Relaxed structures from a DFT study of an O vacancy holding one H in amorphous In-Zn oxide (In:Zn = 2:1)

They can include metastable forms and reference structures, such as a clean host or a free molecule. Learned potentials proposed many of the starting structures, and made any amorphous part.

A periodic cell (HIn48O95Zn24, charge +1), relaxed in r2SCAN:
168
Lattice="13.0111 0 0 0 13.0111 0 0 0 13.0111" pbc="T T T"
O 5.045 6.284 0.091
In 12.041 8.322 0.08
O 5.5 9.09 0.232
In 1.904 9.643 0.24
Zn 1.703 6.448 0.344
O 7.818 2.627 0.398
O 4.125 3.614 0.518
O 8.21 6.764 0.473
In 11.905 3.94 0.572
O 11.078 1.874 0.758
In 2.076 12.88 0.877
In 2.085 3.172 0.986
O 6.891 11.326 0.983
Zn 5.871 2.784 1.109
O 9.797 4.463 1.196
O 2.791 8.009 1.168
O 12.278 6.005 1.254
In 6.423 7.47 1.325
In 9.136 9.854 1.346
O 3.139 11.161 1.309
O 10.653 11.351 1.253
Zn 6.737 0.185 1.377
Zn 5.054 10.597 1.367
O 0.103 12.634 1.361
O 10.593 8.406 1.583
O 0.318 9.436 1.582
O 6.466 4.716 1.686
In 10.129 6.433 1.673
O 2.192 5.219 1.807
In 9.296 2.443 1.875
In 4.321 5.305 2.004
O 2.416 1.469 2.142
H 7.605 8.759 2.106
O 0.22 3.314 2.221
O 8.33 0.635 2.507
In 12.402 1.364 2.49
O 5.869 1.491 2.693
Zn 1.493 8.225 2.739
In 12.339 10.931 2.713
Zn 9.646 12.337 2.673
Zn 0.383 5.304 2.806
O 5.156 7.046 2.9
O 5.143 10.312 3.257
O 9.042 10.589 3.33
Zn 2.924 11.188 3.304
In 3.987 1.833 3.433
O 10.705 2.336 3.549
O 11.335 12.625 3.538
O 8.233 3.393 3.644
Zn 6.661 4.601 3.617
O 4.65 3.963 3.784
O 9.909 6.29 3.806
In 7.106 10.474 3.844
O 2.523 9.37 3.92
O 0.996 11.686 3.916
O 0.833 6.909 3.974
In 4.477 8.532 4.214
O 3.649 12.836 4.179
In 7.372 1.49 4.317
O 12.105 9.287 4.255
In 10.115 4.159 4.459
O 12.16 4.869 4.495
O 0 1.488 4.635
In 11.795 7.09 4.763
Zn 8.436 7.235 4.832
O 2.598 2.337 4.917
O 7.141 8.685 4.972
O 6.734 12.225 5.005
In 10.951 0.862 5.117
O 7.082 5.803 5.132
In 1.719 0.381 5.242
In 0.668 3.433 5.175
In 0.993 10.144 5.354
Zn 10.687 9.754 5.523
O 8.932 0.98 5.672
O 3.975 7.197 5.721
In 4.66 11.891 5.738
O 6.341 2.511 5.884
In 4.005 3.703 5.894
In 1.922 6.732 5.902
O 2.094 4.717 6.046
O 10.013 7.863 6.015
O 4.739 9.852 5.973
O 2.428 11.597 6.252
O 9.469 3.781 6.412
O 9.861 11.18 6.41
Zn 5.706 6.611 6.52
In 7.408 4.301 6.59
O 1.755 8.713 6.648
In 8.114 12.211 6.633
O 12.802 6.88 6.699
Zn 6.494 9.252 6.69
O 12.363 10.103 6.802
O 12.62 3.413 6.997
O 11.27 0.587 7.133
O 5.215 4.876 7.18
O 1.444 0.957 7.305
In 3.631 8.775 7.539
O 5.228 12.827 7.478
O 4.065 2.455 7.566
Zn 0.085 8.564 7.74
In 9.422 2.12 7.76
O 7.124 10.661 7.796
In 11.39 11.616 7.843
In 12.502 5.208 7.882
O 7.723 6.078 7.903
In 9.455 7.2 7.92
In 5.969 1.755 7.955
O 5.575 8.053 7.954
In 12.693 1.707 8.204
In 2.236 12.181 8.226
O 8.104 0.517 8.257
O 2.767 6.834 8.436
O 7.522 3.204 8.488
O 10.669 5.736 8.649
Zn 3.95 5.25 8.671
Zn 2.749 2.125 8.832
O 3.685 10.601 8.751
O 0.247 11.961 8.939
O 10.892 2.221 9.242
In 5.712 11.785 9.183
Zn 7.899 9.698 9.278
O 0.531 8.844 9.535
In 7.176 4.951 9.644
O 9.414 8.534 9.554
O 10.345 11.429 9.604
O 0.934 2.364 9.738
O 2.837 0.344 9.842
O 0.162 5.615 9.855
Zn 5.333 7.774 9.901
Zn 8.873 12.665 9.869
O 5.821 0.979 10.011
O 3.36 3.816 10.001
O 5.324 5.858 10.03
In 1.745 7.296 10.276
O 7.474 11.365 10.332
In 0.137 10.645 10.49
In 1.396 4.151 10.74
In 10.946 5.575 10.67
O 6.866 8.617 10.701
Zn 3.402 10.334 10.668
O 3.607 8.407 10.828
Zn 10.153 10.079 10.918
Zn 1.133 0.827 10.982
O 8.661 5.561 11.001
O 4.907 11.441 11.224
O 9.007 0.968 11.251
In 10.912 1.797 11.338
In 4.273 0.485 11.419
O 6.506 3.846 11.431
O 12.352 0.259 11.485
In 7.156 1.806 11.497
In 8.631 7.636 11.502
O 11.086 3.834 11.666
In 4.486 4.74 11.672
O 2.506 5.782 11.677
O 1.838 10.998 11.695
O 10.715 7.206 11.904
O 11.804 10.211 11.978
In 6.715 10.398 12.03
O 0.887 7.933 12.237
O 8.8 9.654 12.304
O 2.511 1.144 12.368
O 0.707 3.497 12.537
Zn 4.091 7.854 12.607
O 5.715 1.02 12.879
Zn 11.761 12.158 12.922
In 7.902 4.702 12.987

A periodic cell (HIn48O95Zn24, charge +1), relaxed in HSE06:
168
Lattice="13.0111 0 0 0 13.0111 0 0 0 13.0111" pbc="T T T"
O 5.051 6.291 0.097
In 12.036 8.332 0.056
O 5.496 9.104 0.227
Zn 1.719 6.459 0.344
In 1.892 9.659 0.258
O 7.806 2.631 0.412
O 4.119 3.644 0.514
O 8.198 6.764 0.472
In 11.914 3.915 0.567
O 11.067 1.9 0.802
O 6.839 11.37 0.93
In 2.083 12.922 0.922
In 2.097 3.217 1.026
Zn 5.851 2.789 1.116
O 9.783 4.466 1.168
O 12.255 5.962 1.25
O 2.777 8.033 1.166
O 10.682 11.34 1.249
In 6.42 7.498 1.315
In 9.171 9.837 1.33
O 3.114 11.186 1.321
Zn 6.741 0.216 1.371
Zn 5.043 10.619 1.36
O 0.114 12.671 1.382
O 10.6 8.375 1.555
O 0.297 9.464 1.575
O 6.455 4.714 1.701
In 10.133 6.413 1.675
O 2.208 5.243 1.826
In 9.289 2.465 1.885
In 4.337 5.317 2.005
O 2.494 1.513 2.127
H 7.609 8.769 2.088
O 0.231 3.304 2.233
O 8.337 0.657 2.511
In 12.373 1.381 2.505
Zn 9.644 12.341 2.643
O 5.877 1.5 2.72
Zn 1.454 8.256 2.736
In 12.344 10.955 2.726
Zn 0.364 5.303 2.797
O 5.154 7.067 2.883
O 5.154 10.296 3.244
O 8.995 10.607 3.262
Zn 2.91 11.203 3.318
In 4.008 1.826 3.473
O 11.323 12.636 3.533
O 10.697 2.339 3.582
O 8.245 3.401 3.648
Zn 6.657 4.588 3.631
O 4.645 3.959 3.798
O 9.923 6.286 3.806
O 2.502 9.381 3.913
In 7.098 10.459 3.859
O 0.984 11.694 3.938
O 0.797 6.919 3.954
In 4.442 8.546 4.183
O 3.652 12.833 4.212
In 7.401 1.504 4.324
O 12.109 9.296 4.272
In 10.116 4.154 4.481
O 12.154 4.859 4.499
O 0.006 1.49 4.641
In 11.788 7.079 4.768
Zn 8.447 7.231 4.848
O 2.599 2.322 4.934
O 7.185 8.704 5
O 6.738 12.188 5.037
In 10.959 0.847 5.124
O 7.089 5.802 5.143
In 0.658 3.431 5.17
In 1.716 0.385 5.27
In 0.987 10.154 5.365
Zn 10.715 9.729 5.586
O 8.948 0.961 5.673
O 3.949 7.205 5.672
In 1.908 6.737 5.84
In 4.661 11.884 5.761
O 6.376 2.499 5.895
In 3.979 3.718 5.89
O 2.092 4.733 5.97
O 10.033 7.833 6.044
O 4.719 9.847 5.954
O 2.409 11.603 6.262
O 9.442 3.774 6.413
O 9.88 11.179 6.429
Zn 5.669 6.611 6.46
In 7.389 4.312 6.61
O 1.758 8.698 6.618
In 8.133 12.194 6.633
O 12.817 6.857 6.68
Zn 6.47 9.267 6.693
O 12.376 10.106 6.828
O 12.664 3.449 7.011
O 11.323 0.564 7.12
O 5.206 4.883 7.148
O 1.425 0.936 7.328
In 3.621 8.755 7.524
O 5.193 12.834 7.494
O 4.065 2.492 7.57
In 9.379 2.123 7.746
Zn 0.101 8.541 7.718
O 7.112 10.669 7.804
In 5.951 1.757 7.947
In 12.536 5.228 7.908
O 7.757 6.048 7.935
In 9.464 7.178 7.944
O 5.561 8.033 7.92
In 11.404 11.62 7.869
O 8.089 0.515 8.234
In 12.686 1.742 8.187
In 2.218 12.159 8.239
O 2.788 6.831 8.44
O 7.497 3.202 8.493
Zn 3.969 5.239 8.675
O 10.715 5.759 8.673
O 3.659 10.572 8.726
Zn 2.745 2.108 8.826
O 0.258 11.881 8.982
O 10.866 2.219 9.193
In 5.723 11.803 9.18
Zn 7.898 9.708 9.287
O 9.403 8.528 9.546
O 0.516 8.743 9.527
O 10.302 11.433 9.582
O 0.922 2.36 9.736
In 7.197 4.94 9.666
O 2.843 0.336 9.823
O 0.194 5.587 9.867
Zn 5.352 7.755 9.877
Zn 8.847 12.682 9.867
O 5.819 0.988 10.01
O 3.359 3.819 10.02
O 5.346 5.838 10.029
In 1.776 7.261 10.28
O 7.466 11.368 10.338
In 0.185 10.522 10.482
Zn 3.431 10.3 10.645
In 10.947 5.575 10.687
O 6.871 8.613 10.705
In 1.406 4.126 10.758
O 3.625 8.378 10.821
Zn 10.155 10.089 10.907
Zn 1.121 0.809 10.97
O 8.671 5.562 11.014
O 8.984 1.023 11.216
O 4.911 11.441 11.185
In 10.891 1.816 11.281
In 4.271 0.469 11.406
O 12.319 0.318 11.499
In 7.132 1.825 11.509
O 6.513 3.861 11.451
In 8.632 7.636 11.504
O 11.139 3.826 11.646
In 4.489 4.753 11.675
O 2.51 5.778 11.685
O 1.855 10.926 11.668
O 10.719 7.22 11.88
O 11.814 10.211 11.951
In 6.713 10.4 12.027
O 0.881 7.941 12.245
O 2.509 1.073 12.348
O 8.801 9.654 12.305
O 0.74 3.506 12.565
Zn 4.093 7.861 12.615
O 5.694 1.044 12.867
Zn 11.787 12.172 12.919
In 7.883 4.707 13.009

A periodic cell (In48O96Zn24), relaxed in r2SCAN:
168
Lattice="13.0111 0 0 0 13.0111 0 0 0 13.0111" pbc="T T T"
O 5.072 6.26 0.098
In 12.092 8.308 0.073
In 1.958 9.635 0.24
O 5.55 9.075 0.276
O 7.853 2.61 0.397
Zn 1.728 6.429 0.357
O 4.152 3.597 0.521
O 8.247 6.734 0.451
In 11.94 3.929 0.552
O 11.112 1.861 0.748
In 2.126 12.855 0.908
In 2.113 3.157 0.989
O 6.927 11.326 1.028
Zn 5.904 2.772 1.104
O 9.833 4.442 1.179
O 12.325 5.972 1.231
O 2.814 7.988 1.176
O 3.197 11.139 1.325
O 10.67 11.329 1.309
Zn 6.769 0.173 1.396
In 6.471 7.433 1.375
O 0.141 12.626 1.362
In 9.227 9.774 1.461
Zn 5.126 10.551 1.453
O 10.725 8.363 1.623
O 0.375 9.447 1.579
O 6.498 4.7 1.684
In 10.143 6.42 1.655
O 2.214 5.196 1.823
In 9.336 2.423 1.871
In 4.343 5.293 2.011
O 2.459 1.46 2.154
O 0.248 3.299 2.21
O 7.741 8.687 2.434
O 8.389 0.606 2.511
In 12.443 1.357 2.487
O 5.917 1.483 2.696
Zn 1.526 8.232 2.743
In 12.405 10.936 2.725
Zn 0.385 5.297 2.814
Zn 9.679 12.297 2.765
O 5.13 7.025 2.914
Zn 2.995 11.158 3.33
In 4.034 1.828 3.445
O 5.157 10.32 3.351
O 10.756 2.339 3.544
O 8.277 3.354 3.635
Zn 6.696 4.552 3.609
O 9.261 10.579 3.615
O 11.403 12.643 3.553
O 4.684 3.942 3.79
O 9.945 6.255 3.782
In 7.213 10.256 3.833
O 2.551 9.344 3.95
O 1.069 11.69 3.908
O 0.826 6.921 3.965
O 3.708 12.84 4.191
In 7.427 1.447 4.316
In 4.516 8.508 4.267
O 12.119 9.335 4.262
In 10.154 4.16 4.449
O 12.203 4.864 4.512
O 0.058 1.489 4.641
Zn 8.418 7.234 4.712
In 11.793 7.144 4.773
O 2.64 2.342 4.926
O 6.815 12.114 4.975
In 11.017 0.895 5.124
O 7.123 5.751 5.104
O 7.085 8.591 5.143
In 1.783 0.376 5.248
In 0.704 3.43 5.191
Zn 10.465 9.862 5.209
In 1.027 10.157 5.373
O 8.989 0.927 5.662
In 4.749 11.847 5.705
O 4.005 7.155 5.755
O 6.402 2.475 5.88
In 4.034 3.717 5.903
In 1.935 6.737 5.867
O 10.01 7.885 5.931
O 4.734 9.824 6.04
O 2.121 4.725 6.054
O 2.479 11.597 6.252
O 9.516 3.737 6.399
Zn 5.78 6.615 6.525
O 9.838 11.038 6.545
In 7.457 4.281 6.579
In 8.146 12.168 6.624
O 12.818 6.884 6.697
O 1.788 8.69 6.651
Zn 6.481 9.265 6.804
O 12.478 10.139 6.821
O 12.66 3.386 7.017
O 11.311 0.538 7.129
O 5.261 4.872 7.185
O 1.5 0.956 7.311
O 5.283 12.801 7.465
O 4.109 2.452 7.566
In 3.638 8.739 7.583
Zn 0.111 8.571 7.742
In 9.458 2.087 7.757
In 11.418 11.556 7.842
In 6.008 1.732 7.942
In 12.516 5.202 7.863
O 7.76 6.072 7.875
In 9.478 7.24 7.853
O 7.136 10.672 7.872
O 5.576 8.019 8.015
In 12.733 1.658 8.212
In 2.275 12.162 8.228
O 8.149 0.486 8.252
O 7.562 3.188 8.481
O 2.79 6.821 8.481
O 10.688 5.769 8.615
Zn 3.994 5.256 8.675
Zn 2.788 2.11 8.83
O 3.701 10.586 8.777
O 0.284 12.004 8.967
O 10.93 2.186 9.236
In 5.758 11.786 9.209
Zn 7.954 9.707 9.324
O 9.44 8.512 9.544
O 0.559 8.85 9.547
In 7.212 4.948 9.626
O 0.968 2.337 9.746
O 10.422 11.423 9.652
O 2.887 0.335 9.843
O 0.176 5.597 9.845
Zn 8.928 12.65 9.868
O 5.857 0.963 10.008
O 3.389 3.81 9.998
O 5.364 5.848 10.045
Zn 5.368 7.772 9.956
In 1.766 7.291 10.297
O 7.535 11.367 10.392
In 0.158 10.661 10.496
In 10.963 5.573 10.639
In 1.417 4.136 10.731
O 6.906 8.62 10.74
Zn 3.442 10.326 10.688
O 3.635 8.398 10.872
Zn 1.17 0.802 10.993
O 8.697 5.549 10.982
Zn 10.167 10.114 10.992
O 9.047 0.968 11.242
O 4.956 11.426 11.238
In 10.957 1.783 11.338
In 4.309 0.464 11.43
O 6.542 3.83 11.422
O 12.384 0.24 11.512
In 7.193 1.791 11.495
In 8.675 7.63 11.508
O 11.132 3.828 11.638
In 4.512 4.729 11.675
O 2.517 5.754 11.688
O 1.87 10.994 11.703
O 10.758 7.19 11.903
O 11.852 10.215 12.009
In 6.778 10.387 12.091
O 0.929 7.923 12.24
O 2.546 1.107 12.383
O 8.865 9.628 12.371
O 0.742 3.45 12.526
Zn 4.146 7.852 12.648
O 5.751 1.012 12.881
In 7.934 4.685 12.973
Zn 11.782 12.135 12.953

A periodic cell (HIn48O95Zn24, net moment 1 μB), relaxed in r2SCAN:
168
Lattice="13.0111 0 0 0 13.0111 0 0 0 13.0111" pbc="T T T"
In 12.29 8.257 0.111
O 5.084 6.349 0.164
Zn 2.091 6.535 0.328
O 7.877 2.723 0.432
O 8.4 6.616 0.404
In 2.319 9.609 0.37
O 4.101 3.696 0.528
In 11.831 4.058 0.705
In 1.992 12.862 0.745
O 11.028 1.972 0.802
In 2.011 3.175 0.923
O 6.658 11.516 0.901
Zn 5.931 2.982 1.079
O 12.095 6.284 1.33
O 10.686 11.09 1.257
O 0.035 12.628 1.35
Zn 6.624 0.314 1.353
In 9.202 9.532 1.377
O 9.87 4.482 1.519
O 2.797 7.926 1.462
Zn 5.019 10.619 1.49
O 3.054 11.303 1.515
In 6.648 7.007 1.644
O 0.363 9.414 1.569
O 2.109 5.185 1.802
O 7.165 9.047 1.821
O 6.382 4.812 1.851
O 2.379 1.469 2.05
In 9.255 2.424 2.001
In 9.989 6.521 1.958
In 4.211 5.362 2.115
O 0.168 3.324 2.213
O 8.319 0.548 2.494
In 12.354 1.345 2.519
Zn 9.592 12.163 2.562
O 5.858 1.614 2.654
In 12.416 10.948 2.708
Zn 1.474 8.25 2.842
Zn 0.383 5.337 2.867
O 5.073 7.027 3.035
H 8.171 7.007 2.973
In 3.923 1.858 3.367
O 5.006 10.398 3.407
O 9.15 10.377 3.43
Zn 2.925 11.242 3.43
O 11.25 12.576 3.464
O 10.66 2.223 3.635
Zn 6.577 4.473 3.731
In 7.087 10.268 3.656
O 8.21 3.337 3.759
O 4.536 3.95 3.824
O 0.975 11.711 3.998
O 10.076 6.181 4.064
O 0.786 6.927 4.051
O 2.498 9.397 4.05
O 12.01 9.301 4.246
In 7.331 1.398 4.318
In 4.477 8.549 4.341
O 3.684 12.939 4.259
O 12.261 4.774 4.493
In 10.217 4.063 4.55
O 12.933 1.395 4.674
Zn 8.283 7.205 4.726
O 2.49 2.367 4.851
In 11.778 7.18 4.857
O 6.826 12.121 4.871
O 6.919 8.648 5.022
Zn 10.342 9.884 5.122
In 10.867 0.644 5.169
In 0.613 3.356 5.228
O 6.999 5.737 5.191
In 1.715 0.402 5.282
In 1.029 10.178 5.435
In 4.767 11.909 5.712
O 8.854 1.028 5.771
O 6.29 2.539 5.827
O 3.938 7.184 5.818
In 3.893 3.714 5.887
In 1.891 6.711 5.939
O 9.825 8.021 5.968
O 2.009 4.697 6.16
O 4.672 9.915 6.224
O 10.035 11.436 6.179
O 2.516 11.662 6.292
O 9.545 3.721 6.503
In 7.502 4.22 6.535
Zn 5.659 6.517 6.562
In 8.126 12.211 6.594
O 12.728 6.896 6.737
O 1.7 8.66 6.698
Zn 6.464 9.291 6.79
O 12.522 10.215 6.884
O 12.578 3.408 7.056
O 11.192 0.65 7.24
O 1.289 0.925 7.322
O 5.13 4.764 7.252
O 3.882 2.249 7.393
O 5.708 12.841 7.358
In 3.52 8.757 7.694
O 7.681 6.01 7.849
In 9.405 7.139 7.807
Zn 0.037 8.584 7.771
O 7.387 10.604 7.81
In 11.437 11.636 7.848
In 5.823 1.906 7.865
In 9.431 2.025 7.877
In 12.546 5.212 7.906
O 5.518 8.026 7.958
In 2.07 12.157 8.243
In 12.623 1.748 8.299
O 7.527 3.124 8.44
O 8.395 0.23 8.479
O 2.634 6.746 8.451
O 10.699 5.777 8.609
Zn 3.904 5.243 8.72
Zn 2.689 2.125 8.819
O 2.614 10.257 9.049
Zn 8.604 10.076 9.195
O 0.155 12.047 9.166
In 6.376 12.153 9.205
O 10.881 2.293 9.424
O 9.372 8.366 9.522
O 10.374 10.991 9.506
In 7.211 4.923 9.595
O 0.01 8.62 9.664
O 2.827 0.352 9.77
O 0.928 2.373 9.777
Zn 5.486 7.744 9.822
O 5.882 1.169 9.935
O 0.128 5.547 9.93
O 3.415 3.743 10.006
O 5.357 5.812 10.017
Zn 9.312 12.524 10.171
In 1.774 7.299 10.303
Zn 11.017 9.209 10.475
In 0.609 10.486 10.472
O 7.758 11.309 10.498
In 10.992 5.673 10.636
O 3.7 8.324 10.649
In 1.458 4.125 10.776
O 8.742 5.72 10.831
Zn 3.659 10.314 10.772
O 5.087 11.599 10.815
Zn 1.063 0.738 10.923
In 4.275 0.535 11.299
O 6.576 8.427 11.254
O 9.075 0.951 11.381
O 6.704 3.899 11.416
In 7.22 1.832 11.497
In 8.578 7.731 11.537
O 12.295 0.322 11.606
In 10.934 1.901 11.55
In 4.594 4.77 11.718
O 2.585 5.721 11.654
O 10.889 7.491 11.706
O 10.64 4.045 11.898
O 12.073 10.132 11.905
O 2.027 11.075 11.888
In 6.726 10.434 12.111
O 1.157 8.004 12.229
O 2.475 1.192 12.28
Zn 4.741 7.952 12.319
O 8.783 9.616 12.386
O 0.534 3.601 12.529
In 8.489 4.602 12.716
O 5.682 1.177 12.778
O 4.578 9.764 12.839
Zn 11.801 11.903 12.827

A periodic cell (HIn48O95Zn24, net moment 1 μB), relaxed in HSE06:
168
Lattice="13.0111 0 0 0 13.0111 0 0 0 13.0111" pbc="T T T"
In 12.294 8.22 0.097
O 5.101 6.356 0.178
Zn 2.103 6.549 0.35
O 7.868 2.741 0.431
O 8.379 6.596 0.383
In 2.303 9.61 0.358
O 4.109 3.721 0.527
In 11.846 4.043 0.663
O 11.023 1.969 0.785
O 6.66 11.521 0.835
In 2.01 12.934 0.844
In 2.034 3.244 0.96
Zn 5.926 2.988 1.097
Zn 6.642 0.319 1.334
O 12.096 6.255 1.335
O 10.665 11.139 1.28
In 9.225 9.564 1.37
O 0.05 12.677 1.402
O 9.88 4.477 1.454
O 2.771 7.963 1.487
Zn 5.016 10.649 1.462
O 3.023 11.317 1.494
In 6.673 7.001 1.648
O 0.306 9.432 1.558
O 2.142 5.21 1.848
O 7.235 9.041 1.782
O 6.368 4.816 1.88
In 9.994 6.502 1.925
In 9.26 2.436 1.976
O 2.424 1.549 2.07
In 4.24 5.366 2.131
O 0.16 3.338 2.186
O 8.323 0.57 2.481
In 12.348 1.385 2.513
Zn 9.586 12.181 2.627
O 5.861 1.602 2.67
In 12.39 10.945 2.742
Zn 1.401 8.272 2.831
Zn 0.349 5.342 2.87
H 8.222 6.98 2.929
O 5.093 7.049 3.015
In 3.948 1.851 3.417
O 5.037 10.367 3.353
O 9.138 10.395 3.437
Zn 2.887 11.253 3.414
O 11.252 12.583 3.514
O 10.682 2.254 3.608
O 8.242 3.327 3.735
Zn 6.604 4.457 3.741
In 7.09 10.221 3.66
O 4.552 3.935 3.851
O 10.123 6.171 4.028
O 2.457 9.422 4.016
O 0.945 11.713 4.014
O 0.753 6.933 4.053
O 11.98 9.296 4.243
In 7.364 1.399 4.307
In 4.393 8.557 4.26
O 3.675 12.915 4.251
In 10.223 4.075 4.543
O 12.271 4.735 4.517
O 12.968 1.426 4.664
Zn 8.353 7.169 4.746
O 2.517 2.335 4.904
In 11.78 7.178 4.896
O 6.808 12.103 4.891
O 7.06 8.644 5.03
In 10.942 0.74 5.157
O 7.048 5.72 5.188
Zn 10.321 9.831 5.152
In 1.716 0.393 5.311
In 0.641 3.363 5.257
In 1.032 10.188 5.451
O 8.918 0.949 5.696
O 3.935 7.173 5.739
In 4.748 11.88 5.706
O 6.364 2.492 5.851
In 3.905 3.733 5.896
In 1.893 6.701 5.915
O 9.892 7.929 6.013
O 2.039 4.702 6.11
O 4.681 9.867 6.088
O 2.488 11.658 6.28
O 9.934 11.2 6.392
O 9.529 3.671 6.471
Zn 5.658 6.531 6.484
In 7.49 4.228 6.568
O 1.737 8.643 6.643
In 8.138 12.183 6.556
O 12.774 6.853 6.744
Zn 6.461 9.285 6.734
O 12.53 10.163 6.892
O 12.621 3.403 7.09
O 11.226 0.566 7.208
O 5.185 4.786 7.205
O 1.293 0.877 7.36
O 5.49 12.842 7.396
O 3.918 2.363 7.458
In 3.57 8.725 7.612
In 9.41 2.015 7.83
Zn 0.11 8.55 7.774
O 7.255 10.664 7.787
In 5.839 1.874 7.866
In 12.54 5.204 7.938
O 7.746 5.979 7.871
In 9.416 7.168 7.887
O 5.557 8.01 7.913
In 11.439 11.564 7.872
In 12.619 1.719 8.289
In 2.092 12.095 8.267
O 8.269 0.3 8.37
O 2.724 6.723 8.428
O 7.52 3.123 8.45
Zn 3.964 5.209 8.712
O 10.729 5.82 8.656
Zn 2.677 2.088 8.817
O 2.959 10.301 8.877
Zn 8.528 10.112 9.088
O 0.17 11.898 9.163
In 6.23 12.11 9.17
O 10.851 2.187 9.371
O 10.261 11.122 9.539
In 7.23 4.913 9.597
O 9.233 8.418 9.553
O 0.354 8.55 9.628
O 2.81 0.336 9.78
O 0.912 2.361 9.78
Zn 5.495 7.749 9.793
O 5.858 1.144 9.939
O 0.136 5.503 9.938
O 3.424 3.753 10.037
O 5.396 5.815 10.024
Zn 9.14 12.654 10.063
In 1.896 7.277 10.304
O 7.685 11.333 10.444
In 0.464 10.378 10.528
In 11.041 5.74 10.673
O 3.752 8.305 10.663
Zn 3.615 10.292 10.727
In 1.476 4.115 10.773
O 8.761 5.69 10.831
O 5.051 11.597 10.849
Zn 1.074 0.731 10.937
Zn 10.389 9.809 11.033
In 4.261 0.523 11.307
O 9.023 1.025 11.344
O 6.581 8.456 11.271
O 6.7 3.91 11.417
In 7.164 1.859 11.493
In 10.909 1.899 11.508
In 8.538 7.681 11.525
O 12.286 0.348 11.603
In 4.601 4.793 11.722
O 2.601 5.72 11.674
O 10.695 4.033 11.848
O 10.828 7.467 11.812
O 1.986 10.95 11.798
O 12.01 10.178 11.996
In 6.656 10.471 12.051
O 2.483 1.121 12.298
O 1.151 7.981 12.254
Zn 4.767 7.962 12.334
O 8.885 9.628 12.312
O 0.592 3.62 12.544
In 8.51 4.589 12.689
O 5.667 1.182 12.78
O 4.558 9.766 12.849
Zn 11.831 12.005 12.911
